Relaxed structures from a DFT study of a free-standing (011) film of 8 cation layers cut from polar orthorhombic (Pca21) HfO2; polar axis c, with 2 × (OH⁻ added on the positive face and H⁺ added on the negative face) per 37 Å² cell

They can include metastable forms, forms that only their symmetry keeps from distorting, and reference structures, such as a clean host or a free molecule. Many lattices were held, and may come from another functional. Learned potentials proposed many of the starting structures, and made any amorphous part.

A film (4 H, 16 Hf and 34 O atoms), relaxed in r2SCAN+rVV10:
54
Lattice="5.2247 0 0 0 7.1084 0 0 0 28.2" pbc="T T F"
H 3.766 5.361 7.007
O 4.711 5.318 7.233
H 2.574 6.999 7.431
O 3.994 1.539 7.683
O 1.986 6.273 7.698
O 1.234 1.922 8.103
Hf 0.131 0.132 8.213
Hf 4.949 3.354 8.254
O 3.081 3.77 8.866
Hf 2.706 1.737 9.605
O 0.624 4.51 9.57
O 3.868 6.966 9.606
Hf 2.444 5.434 9.871
O 1.225 0.162 9.971
O 4.636 2.271 10.251
O 2.003 2.664 11.228
O 3.897 5.104 11.309
Hf 0.202 3.631 11.581
Hf 5.028 6.951 11.577
O 1.362 5.47 11.707
O 3.165 0.375 12.146
O 0.547 1.098 12.926
O 3.961 3.351 13.057
Hf 2.441 1.846 13.295
Hf 2.809 5.251 13.251
O 1.3 3.718 13.439
O 4.73 5.913 13.614
O 2.116 6.611 14.574
O 3.893 1.623 14.843
Hf 5.061 3.481 14.928
Hf 0.201 0.067 15.018
O 1.313 1.967 15.21
O 3.192 4.322 15.272
O 0.541 5.05 16.037
O 3.983 6.971 16.601
Hf 2.793 1.721 16.65
Hf 2.412 5.411 16.733
O 1.342 0.208 17.003
O 4.59 2.758 16.991
O 1.984 3.322 17.706
O 3.874 5.229 18.384
Hf 5.088 7.031 18.4
Hf 0.108 3.6 18.573
O 3.329 1.035 18.679
O 1.286 5.471 18.763
O 0.622 1.654 19.355
Hf 2.424 1.806 20.207
O 3.865 3.434 20.239
Hf 2.794 5.32 20.153
O 4.707 6.24 20.465
O 1.476 3.749 20.89
O 2.346 0.029 21.075
H 0.551 3.852 21.17
H 4.804 6.858 21.193

A film (4 H, 16 Hf and 34 O atoms), relaxed in r2SCAN+rVV10:
54
Lattice="5.2247 0 0 0 7.1084 0 0 0 28.2" pbc="T T F"
H 3.829 5.469 7.006
H 1.738 5.47 7.143
O 4.769 5.352 7.217
O 4.01 1.595 7.698
O 1.969 6.179 7.751
O 1.246 1.944 8.09
Hf 0.129 0.173 8.213
Hf 4.955 3.365 8.278
O 3.081 3.797 8.848
Hf 2.718 1.737 9.568
O 0.631 4.493 9.611
O 3.877 6.972 9.6
O 1.247 0.163 9.945
Hf 2.446 5.435 9.889
O 4.642 2.273 10.244
O 2.021 2.645 11.217
O 3.914 5.097 11.314
Hf 0.223 3.62 11.586
Hf 5.041 6.941 11.577
O 1.373 5.475 11.722
O 3.185 0.344 12.175
O 0.569 1.081 12.923
O 3.977 3.339 13.057
Hf 2.461 1.839 13.294
Hf 2.83 5.243 13.26
O 1.32 3.706 13.438
O 4.751 5.892 13.63
O 2.133 6.582 14.598
O 3.914 1.608 14.84
Hf 5.08 3.469 14.931
Hf 0.219 0.055 15.026
O 1.335 1.953 15.205
O 3.209 4.297 15.279
O 0.556 5.026 16.056
O 4.003 6.958 16.602
Hf 2.814 1.708 16.651
Hf 2.431 5.399 16.735
O 1.359 0.198 17.006
O 4.615 2.734 16.991
O 2.008 3.302 17.714
O 3.896 5.214 18.384
Hf 5.108 7.017 18.403
Hf 0.13 3.586 18.571
O 3.348 1.017 18.679
O 1.309 5.458 18.763
O 0.641 1.639 19.359
Hf 2.445 1.792 20.206
O 3.888 3.419 20.237
Hf 2.817 5.305 20.154
O 4.731 6.223 20.466
O 1.499 3.734 20.892
O 2.37 0.015 21.076
H 0.574 3.838 21.171
H 4.827 6.841 21.194

A film (4 H, 16 Hf and 34 O atoms), relaxed in r2SCAN+rVV10:
54
Lattice="5.2247 0 0 0 7.1084 0 0 0 28.1" pbc="T T F"
H 3.773 5.398 7.013
O 4.717 5.355 7.24
H 2.581 7.037 7.435
O 4 1.572 7.689
O 1.994 6.31 7.705
O 1.24 1.955 8.109
Hf 0.138 0.165 8.221
Hf 4.956 3.389 8.263
O 3.086 3.806 8.869
Hf 2.713 1.77 9.607
O 0.632 4.547 9.574
O 3.876 7.001 9.618
Hf 2.453 5.468 9.877
O 1.233 0.196 9.98
O 4.643 2.31 10.252
O 2.012 2.692 11.235
O 3.906 5.129 11.315
Hf 0.212 3.661 11.588
Hf 5.037 6.976 11.588
O 1.372 5.498 11.714
O 3.175 0.396 12.162
O 0.559 1.121 12.934
O 3.974 3.372 13.065
Hf 2.451 1.875 13.299
Hf 2.823 5.274 13.257
O 1.307 3.746 13.448
O 4.741 5.94 13.621
O 2.124 6.624 14.589
O 3.905 1.638 14.854
Hf 5.071 3.499 14.943
Hf 0.214 0.09 15.031
O 1.33 1.988 15.206
O 3.205 4.346 15.267
O 0.534 5.083 16.044
O 3.966 6.984 16.624
Hf 2.804 1.747 16.652
Hf 2.417 5.437 16.723
O 1.328 0.241 17.002
O 4.609 2.765 17.014
O 2.002 3.39 17.624
O 3.859 5.183 18.425
Hf 5.049 7.04 18.4
Hf 0.229 3.639 18.57
O 3.298 1.094 18.715
O 1.281 5.538 18.744
O 0.624 1.649 19.295
Hf 2.723 5.318 20.176
Hf 2.343 1.743 20.259
O 4.012 3.402 20.443
O 4.578 6.395 20.474
O 1.526 3.695 20.581
H 4.821 3.393 20.988
H 0.079 6.582 21.087
O 2.056 7.051 21.077

A film (4 H, 16 Hf and 34 O atoms), relaxed in r2SCAN+rVV10:
54
Lattice="5.2247 0 0 0 7.1084 0 0 0 31.3" pbc="T T F"
H 4.747 3.675 7
H 5.091 6.108 7.493
O 5.07 4.26 7.689
O 5.031 6.998 7.874
O 1.461 2.236 9.404
Hf 0.28 0.525 9.623
O 4.189 2.07 9.564
Hf 0.153 3.823 9.563
O 1.107 5.643 9.945
O 3.657 4.285 10.583
Hf 2.822 2.253 11.004
O 4.052 0.002 11.167
O 1.506 0.615 11.453
Hf 2.462 5.688 11.481
O 1.398 3.684 11.728
O 4.22 2.3 12.507
Hf 5.098 0.349 12.965
O 3.907 5.26 13.149
O 1.258 5.819 13.237
Hf 0.172 3.746 13.407
O 1.043 1.794 13.897
O 3.635 0.415 14.368
Hf 2.799 5.551 14.883
O 3.929 3.393 15.065
O 1.36 3.997 15.15
Hf 2.475 1.851 15.325
O 1.637 6.989 15.819
O 4.276 5.643 16.26
Hf 5.08 3.674 16.805
O 3.959 1.517 16.996
O 1.3 2.12 17.059
Hf 0.193 7.069 17.22
O 1.003 5.099 17.772
O 3.587 3.777 18.18
Hf 2.783 1.821 18.725
O 3.914 6.704 18.875
O 1.357 0.225 18.95
Hf 2.454 5.155 19.2
O 1.587 3.242 19.663
O 4.228 1.92 20.138
Hf 5.077 7.021 20.541
O 3.895 4.772 20.895
O 1.238 5.483 20.955
Hf 0.224 3.319 21.179
O 1.103 1.308 21.388
O 3.62 0.02 21.915
Hf 2.67 5.362 22.62
O 1.707 3.492 22.706
Hf 2.463 1.433 22.776
O 4.308 2.479 22.905
H 4.359 3.241 23.531
O 1.852 6.889 23.682
O 4.167 4.888 23.868
H 4.8 5.468 24.3
